Relaxed surfaces of TeSePb2 (R-3m)

Miller indices refer to the conventional cell with roughly a = 4.5 Å, c = 21.8 Å. A slab's termination, or an adsorbate's site, needn't be the most stable one. Unless it was free, the lattice is the bulk crystal's, which may come from another functional.

A (10-14) slab (10 Pb, 5 Se and 5 Te atoms), relaxed in r2SCAN+rVV10:
20
Lattice="4.4671 0 0 0 8.9212 0 0 0 27.1843" pbc="T T F"
Te 2.234 2.211 7.234
Pb 0 4.575 7.378
Se 2.234 6.674 7.388
Pb 0 8.818 7.468
Pb 2.234 6.768 10.322
Pb 2.234 2.121 10.37
Te 0 4.438 10.445
Se 0 8.897 10.361
Pb 0 0.106 13.501
Se 2.234 2.224 13.592
Te 2.234 6.684 13.592
Pb 0 4.342 13.683
Te 0 0.009 16.739
Pb 2.234 2.326 16.815
Se 0 4.472 16.823
Pb 2.234 6.601 16.862
Pb 0 4.55 19.716
Se 2.234 6.695 19.796
Pb 0 8.794 19.806
Te 2.234 2.236 19.95

A (21-34) slab (16 Pb, 8 Se and 8 Te atoms), relaxed in r2SCAN+rVV10:
32
Lattice="7.7222 0 0 2.5841 11.5329 0 0 0 24.369" pbc="T T F"
Te 8.942 10.909 7.163
Se 3.858 5.179 7.426
Pb 5.039 2.394 7.522
Pb 2.755 8.063 7.454
Pb 1.152 0.424 8.594
Te 7.679 3.434 8.572
Pb 6.172 6.281 8.739
Se 5.064 9.162 8.669
Pb 7.678 10.452 9.883
Se 3.889 1.752 10.044
Pb 2.708 4.611 9.969
Te 9.046 7.515 10.065
Te 0.029 0.004 11.38
Pb 6.355 2.927 11.391
Se 5.165 5.769 11.381
Pb 4.003 8.624 11.38
Pb 2.66 1.11 12.978
Te 1.263 4.032 12.989
Pb 7.595 6.945 12.989
Se 6.433 9.8 12.988
Se 5.125 2.284 14.325
Te 2.553 8.054 14.304
Pb 8.89 10.959 14.4
Pb 3.92 5.118 14.486
Pb 5.426 9.288 15.63
Se 6.534 6.407 15.7
Te 1.335 0.602 15.797
Pb 7.862 3.612 15.775
Pb 3.976 1.643 16.847
Pb 8.843 7.506 16.915
Se 7.741 10.39 16.943
Te 2.656 4.66 17.206

A (10-17) slab (24 Pb, 12 Se and 12 Te atoms), relaxed in r2SCAN+rVV10:
48
Lattice="8.9343 0 0 -2.2336 11.5959 0 0 0 28.9902" pbc="T T F"
Te 8.912 0.062 7.233
Pb -0.259 9.534 8.038
Pb 4.708 9.514 8.033
Se 2.227 7.291 8.527
Se 6.7 7.507 8.469
Pb 0.143 5.367 9.103
Pb 4.329 5.383 9.1
Te 2.25 3.059 9.544
Te 6.687 3.046 9.631
Pb -0.033 0.918 10.161
Pb 4.495 0.962 10.393
Se -0.019 10.289 10.809
Se 4.477 10.299 10.803
Pb 2.226 8.28 11.264
Pb 6.705 8.263 11.422
Te -0.004 6.002 12.083
Te 4.465 6.008 12.089
Pb 6.708 3.728 12.613
Pb 2.225 3.734 12.713
Se 4.452 1.632 13.142
Se 0.001 1.723 13.345
Pb -0.083 11.235 13.748
Pb 4.549 11.233 13.78
Te 6.698 9.015 14.518
Te 2.236 9.054 14.473
Pb 0.083 6.834 15.242
Pb 4.386 6.836 15.21
Se 2.232 4.751 15.645
Se 6.716 4.841 15.849
Pb 0.009 2.739 16.277
Pb 4.46 2.745 16.377
Te 2.237 0.471 16.907
Te 6.703 0.465 16.901
Pb 2.23 9.806 17.568
Pb 6.709 9.789 17.727
Se 0.019 7.781 18.181
Se 4.457 7.77 18.188
Pb 6.672 5.512 18.597
Pb 2.267 5.555 18.829
Te -0.017 3.415 19.446
Te 4.48 3.428 19.359
Pb 2.091 1.107 19.887
Pb 6.839 1.091 19.89
Se 2.234 10.562 20.521
Se 6.708 10.779 20.464
Pb 0.259 8.535 20.952
Pb 4.226 8.555 20.957
Te 2.256 6.412 21.757

A (10-11) slab (16 Pb, 8 Se and 8 Te atoms), relaxed in r2SCAN+rVV10 with the first 14 atoms held:
32
Lattice="7.7222 0 0 2.5841 8.5524 0 0 0 29.6573" pbc="T T F"
Te 1.292 1.943 11.951
Te 2.584 6.219 11.951
Pb 3.982 3.464 12.882
Pb 5.274 7.74 12.882
Se 5.153 0.776 13.855
Se 6.445 5.052 13.855
Pb 7.617 2.365 14.829
Pb 8.909 6.641 14.829
Te 2.584 3.886 15.76
Te 3.876 8.162 15.76
Pb 3.982 1.13 16.691
Pb 5.274 5.406 16.691
Se 6.445 2.719 17.665
Se 7.737 6.995 17.665
Pb 7.789 7.011 7.534
Te 7.663 0.035 8.087
Te 8.884 4.274 8.092
Pb 3.664 5.85 9.107
Pb 2.663 1.665 9.262
Se 6.432 7.419 10.009
Se 5.065 3.112 10.112
Pb 6.309 0.503 10.885
Pb 7.54 4.678 10.933
Pb 1.31 4.296 18.681
Pb 10.251 8.524 18.724
Te 2.584 1.504 19.632
Te 3.913 5.866 19.617
Pb 6.657 7.206 20.315
Pb 5.422 3.071 20.355
Se 6.471 0.502 21.371
Se 7.742 4.549 21.362
Pb 0.926 2.017 22.157
